Relaxed point defects in Co6AlSi (P4/mmm)

Each is one defect in a periodic cell, named by the atoms that it adds and removes. Nearby atoms may have rearranged, and its site needn't be the most stable one. Unless it was free, the lattice is the bulk crystal's, which may come from another functional.

Nb in place of one Co atom (Al8Co47NbSi8, net moment 70.9 μB), relaxed in r2SCAN:
64
Lattice="0 7.908 -5.6139 7.908 0 -5.6139 0 -7.908 -5.6139" pbc="T T T"
Co 5.935 -1.975 -14.033
Al 7.882 -0.036 -14.033
Co 5.943 -3.949 -12.58
Co 3.961 -1.966 -12.58
Co 1.981 0.005 -12.586
Co 5.927 -0.001 -12.58
Co 3.955 1.98 -12.586
Co 7.865 1.978 -12.571
Co 5.926 3.959 -12.58
Si 5.935 -5.929 -11.226
Co 3.96 -3.95 -11.226
Si 1.981 -1.975 -11.226
Si 5.935 -1.975 -11.226
Co 0.002 0 -11.227
Co 3.96 0 -11.227
Si 5.935 1.979 -11.226
Co 3.96 3.958 -11.227
Si 5.935 5.933 -11.226
Co 7.865 -5.93 -9.882
Co 5.926 -3.949 -9.873
Co 3.961 -1.983 -9.872
Co 1.982 -0.045 -9.882
Co 5.944 -0.001 -9.873
Co 4.005 1.98 -9.882
Co 5.943 3.959 -9.872
Al 3.959 -7.899 -8.419
Co 1.981 -5.929 -8.419
Co 5.918 -5.928 -8.419
Al 3.951 -3.951 -8.419
Al 7.874 -3.922 -8.419
Co 1.98 -1.992 -8.419
Co 5.935 -1.975 -8.419
Al 3.996 -0.028 -8.419
Nb 1.981 1.979 -8.419
Co 5.952 1.979 -8.419
Al 3.988 3.994 -8.419
Co 0.007 -5.929 -6.973
Co 1.981 -3.954 -6.972
Co 0.001 -1.984 -6.966
Co 3.961 -1.983 -6.966
Co 1.982 -0.045 -6.957
Co 5.944 -0.001 -6.966
Co 4.005 1.98 -6.957
Co 1.98 4.003 -6.957
Co 0.001 5.941 -6.967
Si 1.981 -5.929 -5.63
Co 0.002 -3.95 -5.613
Si 1.981 -1.975 -5.613
Co 0.002 0 -5.612
Co 3.96 0 -5.612
Si 1.981 1.979 -5.594
Co 0.002 3.958 -5.612
Co 1.98 -3.905 -4.268
Co 0.001 -1.967 -4.258
Co 3.961 -1.966 -4.259
Co 1.981 0.005 -4.252
Co 5.927 -0.001 -4.258
Co 0.007 1.979 -4.252
Co 3.955 1.98 -4.252
Co 1.981 3.954 -4.252
Co 0.001 5.924 -4.259
Co 1.981 -1.958 -2.806
Al 0.011 0.002 -2.806
Al 0.003 3.949 -2.806

Nb in place of one Al atom (Al7Co48NbSi8, net moment 71.5 μB), relaxed in r2SCAN:
64
Lattice="0 7.908 -5.6139 7.908 0 -5.6139 0 -7.908 -5.6139" pbc="T T T"
Al 3.985 0 -14.035
Co 5.931 -3.958 -12.581
Co 3.95 -1.977 -12.581
Co 1.987 0 -12.602
Co 3.95 1.977 -12.581
Co 5.931 3.958 -12.581
Co 5.918 0 -12.542
Si 5.928 -1.98 -11.223
Co 3.954 0 -11.228
Si 5.928 1.98 -11.223
Co 5.931 -3.95 -9.874
Co 3.958 -1.977 -9.874
Co 1.99 0 -9.913
Co 5.921 0 -9.854
Co 3.958 1.977 -9.874
Co 5.931 3.95 -9.874
Co 1.979 -5.929 -8.421
Co 5.915 -5.915 -8.421
Al 3.954 -3.954 -8.421
Al 0 -3.923 -8.421
Co 1.993 -1.993 -8.421
Co 5.929 -1.979 -8.421
Nb 0 0 -8.421
Al 3.923 0 -8.421
Co 1.993 1.993 -8.421
Co 5.929 1.979 -8.421
Al 0 3.923 -8.421
Al 3.954 3.954 -8.421
Co 1.979 5.929 -8.421
Co 5.915 5.915 -8.421
Co 0 -5.921 -6.988
Co 1.977 -3.958 -6.968
Co 3.958 -1.977 -6.968
Co 5.921 0 -6.988
Co 3.958 1.977 -6.968
Co 1.977 3.958 -6.968
Co 0 5.921 -6.988
Co 0 -1.99 -6.929
Co 1.99 0 -6.929
Co 0 1.99 -6.929
Si 1.98 -5.928 -5.618
Co 0 -3.954 -5.614
Co 3.954 -3.954 -5.614
Si 1.98 -1.98 -5.61
Si 5.928 -1.98 -5.618
Co 0 0 -5.562
Co 3.954 0 -5.614
Si 1.98 1.98 -5.61
Si 5.928 1.98 -5.618
Co 0 3.954 -5.614
Co 3.954 3.954 -5.614
Si 1.98 5.928 -5.618
Co 0 -5.918 -4.299
Co 1.977 -3.95 -4.26
Co 3.95 -1.977 -4.26
Co 5.918 0 -4.299
Co 3.95 1.977 -4.26
Co 1.977 3.95 -4.26
Co 0 5.918 -4.299
Co 0 -1.987 -4.24
Co 1.987 0 -4.24
Co 0 1.987 -4.24
Al 0 0 -2.807
Co 0 0 -0.052

Nb in place of one Si atom (Al8Co48NbSi7, net moment 72.2 μB), relaxed in r2SCAN:
64
Lattice="0 7.908 -5.6139 7.908 0 -5.6139 0 -7.908 -5.6139" pbc="T T T"
Al 7.902 -0.006 -14.033
Co 5.926 -3.952 -12.586
Co 3.956 -1.982 -12.586
Co 7.906 -1.972 -12.586
Co 5.936 -0.002 -12.586
Co 4.042 1.977 -12.622
Co 5.936 3.956 -12.586
Co 7.906 5.926 -12.586
Co 7.901 -3.947 -11.228
Si 5.931 -1.977 -11.228
Co 3.961 -0.007 -11.228
Si 5.965 1.977 -11.228
Co 5.926 -3.952 -9.87
Co 3.956 -1.982 -9.87
Co 7.906 -1.972 -9.87
Co 5.936 -0.002 -9.87
Co 5.936 3.956 -9.87
Co 7.906 5.926 -9.87
Co 7.82 -5.931 -9.833
Co 1.977 -0.088 -9.833
Co 4.042 1.977 -9.833
Co 1.977 -5.931 -8.399
Co 5.931 -5.931 -8.421
Al 3.96 -3.948 -8.422
Al 7.902 -3.948 -8.419
Co 1.977 -1.977 -8.421
Co 5.931 -1.977 -8.421
Al 3.96 -0.006 -8.419
Al 7.902 -0.006 -8.422
Co 1.977 1.977 -8.443
Co 5.931 1.977 -8.421
Al 3.96 3.96 -8.419
Al 7.902 3.96 -8.422
Co 5.931 5.931 -8.421
Al 3.96 7.902 -8.422
Co 1.977 -3.866 -7.008
Co 3.956 -1.972 -6.972
Co 1.977 0.01 -6.976
Co 5.926 -0.002 -6.972
Co 0.01 1.977 -6.976
Co 3.944 1.977 -6.976
Co 7.82 1.977 -7.008
Co 1.977 3.944 -6.976
Co 1.977 7.82 -7.008
Nb 1.977 -5.931 -5.614
Co 3.961 -3.947 -5.614
Si 5.931 -1.977 -5.614
Si 1.977 -1.943 -5.614
Co 0.002 0.002 -5.614
Co 3.952 0.002 -5.614
Co 7.901 -0.007 -5.614
Si 1.977 1.977 -5.614
Si 5.897 1.977 -5.614
Co 0.002 3.952 -5.614
Co 3.952 3.952 -5.614
Si 1.977 5.897 -5.614
Co 3.956 -1.972 -4.256
Co 1.977 0.01 -4.251
Co 5.926 -0.002 -4.256
Co 0.01 1.977 -4.251
Co 3.944 1.977 -4.251
Co 1.977 3.944 -4.251
Co 1.977 -3.866 -4.22
Co 1.977 -1.977 -2.807
